Relaxed structures: Pm-3m SmRh(110) on P21/c As2S3(010)

6 cells of SmRh(110) on 2 of As2S3(010), with [1-12] along [100]; the film is strained by +0.3% and −4.5% in the plane and +2.4% along its normal. The learned potential PET-MAD placed the film on the substrate, for up to three pairs of terminations. DFT then relaxed up to 6 Å on each side of the interface, with the rest of the substrate held and the rest of the film rigid, and the same atoms of each slab alone.

The interface (32 As, 30 Rh, 48 S and 30 Sm atoms), relaxed in r2SCAN+rVV10:
140
Lattice="8.5155 0 0 -0.0884 11.4716 0 0 0 43.2" pbc="T T F"
S 0.107 9.723 6.966
S 4.365 9.723 6.966
S 0.158 4.653 7.061
S 4.416 4.653 7.061
As 1.598 11.314 7.642
As 5.856 11.314 7.642
As 1.663 3.079 7.743
As 5.921 3.079 7.743
S 2.47 7.175 7.966
S 6.727 7.175 7.966
S 0.378 1.438 8.688
S 4.636 1.438 8.688
As 3.75 8.818 8.944
As 8.007 8.818 8.944
As 3.77 5.612 9.003
As 8.028 5.612 9.003
S 2.23 10.385 9.591
S 6.487 10.385 9.591
S 2.284 4.006 9.716
S 6.541 4.006 9.716
S 2.025 7.484 11.774
S 6.282 7.484 11.774
S 2.08 1.14 11.953
S 6.338 1.14 11.953
As 0.55 5.888 12.504
As 4.808 5.888 12.504
As 0.57 2.692 12.627
As 4.828 2.692 12.627
S 3.926 10.07 12.771
S 8.184 10.07 12.771
S 1.842 4.334 13.607
S 6.099 4.334 13.607
As 2.655 8.428 13.75
As 6.912 8.428 13.75
As 2.724 0.152 13.874
As 6.981 0.152 13.874
S 4.164 6.875 14.424
S 8.422 6.875 14.424
S 4.198 1.748 14.604
S 8.455 1.748 14.604
S -0.028 9.724 16.578
S 4.229 9.724 16.578
S 0.005 4.596 16.758
S 4.263 4.596 16.758
As 1.446 11.32 17.308
As 5.704 11.32 17.308
As 1.515 3.043 17.432
As 5.772 3.043 17.432
S 2.328 7.137 17.576
S 6.585 7.137 17.576
S 0.243 1.402 18.411
S 4.501 1.402 18.411
As 3.599 8.779 18.555
As 7.857 8.779 18.555
As 3.619 5.584 18.678
As 7.877 5.584 18.678
S 2.09 10.332 19.229
S 6.347 10.332 19.229
S 2.145 3.988 19.409
S 6.403 3.988 19.409
S 1.552 7.782 21.124
S 5.466 0.882 21.479
As 4.096 2.542 21.695
S 6.769 6.833 21.712
As 0.334 5.925 21.769
S 2.345 1.344 22.478
As 3.199 8.138 22.604
As 5.304 5.461 22.894
As 6.309 0.16 23.508
As 1.335 3.047 23.523
S 5.566 9.533 23.616
S 0.307 9.9 23.582
S 6.677 4.026 23.858
S 0.873 6.331 23.961
As 2.478 9.861 24.249
As 7.798 8.048 24.467
S 4.867 6.645 24.94
S 4.851 0.98 25.013
S 0.165 1.766 25.049
S 2.938 3.813 25.002
Sm 2.429 7.102 26.15
Sm 8.004 5.316 26.181
Sm 5.356 3.314 26.3
Sm 8.191 10.824 26.267
Sm 2.549 1.334 26.431
Sm 5.265 8.99 26.358
Rh 2.437 9.946 26.715
Rh 8.062 8.111 26.87
Rh 5.633 0.114 26.991
Rh 7.98 2.689 27.021
Rh 2.062 4.568 27.001
Rh 5.437 5.96 27.048
Rh 1.157 0.306 29.01
Rh 3.881 7.998 29.036
Sm 6.796 1.33 29.128
Rh 3.925 2.225 29.053
Sm 1.091 3.19 29.149
Rh 6.706 4.223 29.142
Sm 3.839 5.115 29.099
Rh 0.983 6.141 29.125
Sm 1.099 8.945 29.072
Rh 6.777 9.918 29.1
Sm 3.888 10.855 29.121
Sm 6.716 7.082 29.165
Rh 5.368 0.341 31.604
Sm 2.522 1.297 31.604
Rh 8.192 2.253 31.604
Sm 5.346 3.209 31.604
Rh 2.5 4.165 31.604
Sm 8.17 5.121 31.604
Rh 5.324 6.077 31.604
Sm 2.478 7.033 31.604
Rh 8.147 7.989 31.604
Sm 5.302 8.944 31.604
Rh 2.456 9.9 31.604
Sm 8.125 10.857 31.604
Sm 6.784 1.298 34.002
Sm 1.093 3.21 34.002
Sm 3.916 5.122 34.002
Sm 6.74 7.034 34.002
Sm 1.048 8.946 34.002
Sm 3.872 10.858 34.002
Rh 1.111 0.34 34.087
Rh 3.935 2.252 34.087
Rh 6.759 4.164 34.087
Rh 1.067 6.076 34.087
Rh 3.891 7.988 34.087
Rh 6.715 9.9 34.087
Rh 5.374 0.339 36.211
Rh 8.198 2.251 36.211
Rh 2.506 4.163 36.211
Rh 5.33 6.075 36.211
Rh 8.153 7.987 36.211
Rh 2.462 9.899 36.211
Sm 2.525 1.298 36.48
Sm 5.348 3.21 36.48
Sm 8.172 5.122 36.48
Sm 2.48 7.034 36.48
Sm 5.304 8.945 36.48
Sm 8.128 10.857 36.48

The strained slab of Pm-3m SmRh(110) alone (30 Rh and 30 Sm atoms), relaxed in r2SCAN+rVV10:
60
Lattice="8.5155 0 0 -0.0884 11.4716 0 0 0 23.04" pbc="T T F"
Sm 2.499 1.338 6.407
Sm 5.323 3.249 6.407
Sm 8.147 5.162 6.407
Sm 2.455 7.074 6.407
Sm 5.279 8.986 6.407
Sm 8.103 10.897 6.407
Rh 5.345 0.382 6.769
Rh 8.169 2.293 6.769
Rh 2.477 4.205 6.769
Rh 5.301 6.117 6.769
Rh 8.125 8.029 6.769
Rh 2.433 9.941 6.769
Rh 1.087 0.382 8.91
Rh 3.911 2.293 8.91
Rh 6.735 4.205 8.91
Rh 1.043 6.117 8.91
Rh 3.867 8.029 8.91
Rh 6.691 9.941 8.91
Sm 6.757 1.338 9.016
Sm 1.065 3.25 9.016
Sm 3.889 5.162 9.016
Sm 6.712 7.074 9.016
Sm 1.021 8.985 9.016
Sm 3.845 10.897 9.016
Rh 5.344 0.382 11.52
Sm 2.499 1.338 11.52
Rh 8.168 2.294 11.52
Sm 5.322 3.25 11.52
Rh 2.476 4.206 11.52
Sm 8.146 5.162 11.52
Rh 5.3 6.118 11.52
Sm 2.454 7.074 11.52
Rh 8.124 8.03 11.52
Sm 5.278 8.986 11.52
Rh 2.432 9.942 11.52
Sm 8.102 10.898 11.52
Sm 6.761 1.339 13.917
Sm 1.069 3.251 13.917
Sm 3.893 5.163 13.917
Sm 6.716 7.075 13.917
Sm 1.025 8.987 13.917
Sm 3.849 10.899 13.917
Rh 1.088 0.381 14.002
Rh 3.911 2.293 14.002
Rh 6.735 4.205 14.002
Rh 1.043 6.117 14.002
Rh 3.867 8.029 14.002
Rh 6.691 9.941 14.002
Rh 5.35 0.38 16.127
Rh 8.174 2.292 16.127
Rh 2.482 4.204 16.127
Rh 5.306 6.116 16.127
Rh 8.13 8.028 16.127
Rh 2.438 9.94 16.127
Sm 2.501 1.339 16.396
Sm 5.325 3.251 16.396
Sm 8.149 5.163 16.396
Sm 2.457 7.075 16.396
Sm 5.281 8.987 16.396
Sm 8.104 10.899 16.396
